Computed properties of NaLi2Lu3S6 (C2/m)

This crystal was built from LiLuS2 (R-3m; itself a constructed crystal) by replacing 33.3% of the Li by Na in an ordered pattern.

The geometry is from r2SCAN (our DFT code, 500 eV cutoff) under symmetry constraints. Single-point runs followed with the hybrid HSE06 (our DFT code). Values from PBEsol (our DFT code) follow a separate relaxation.

Computing times, on virtual CPUs of a shared AMD EPYC server
Method | k-points | One run
r2SCAN (our DFT code) | 4×5×5 | 72 s on 1 CPU
PBEsol (our DFT code) | 4×5×5 | 39 s on 1 CPU
r2SCAN+D4 (our DFT code) | 4×5×5 | 34 s on 1 CPU
HSE06 (our DFT code) | 2×3×3 | 55 s on 1 CPU
DSH (our DFT code) | 2×3×3 | 72 s on 1 CPU
One run is the wall time to compute the 12-atom cell from scratch, at fixed geometry with those k-points, plus any analysis of its bands, orbitals and charges, which differs between methods. One run of DSH (our DFT code) leaves out the run for its permittivity.

The formation energy's elemental references include the S8 molecule.

Monoclinic, C2/m (No. 12), with a = 6.661 Å, b = 11.538 Å, c = 6.688 Å, β = 109.4°
Na 2a (0, 0, 0)
Li 4g (0, 0.3322, 0)
S 4i (0.251, 0, 0.738), 8j (0.256, 0.1691, 0.262)
Lu 2d (0, 1/2, 1/2), 4h (0, 0.1662, 1/2)

Property | Method and value
Band gap (eV) | r2SCAN gives 2.56, HSE06 gives 3.14, PBEsol gives 1.93
Formation energy (eV/atom) | r2SCAN gives −2.115, PBEsol gives −1.868
Volume per atom (Å³) | r2SCAN gives 20.20, PBEsol gives 19.59
Mean static permittivity | r2SCAN gives 17.7, PBEsol gives 17.7
Bulk modulus (GPa) | PBEsol gives 53
Harmonic-mean hole mass (m_e) | r2SCAN gives 0.64, PBEsol gives 0.58

In r2SCAN the gap is indirect; the valence edge is mainly S p; the conduction edge is mainly Lu d. AK13 in the program VASP disagrees on the harmonic-mean hole mass, giving 0.87 m_e.

At 0 K, r2SCAN finds no imaginary vibration at the zone centre. Its r2SCAN energy of mixing from LiLuS2 and NaLuS2 in the R-3m structure is +9 meV/atom.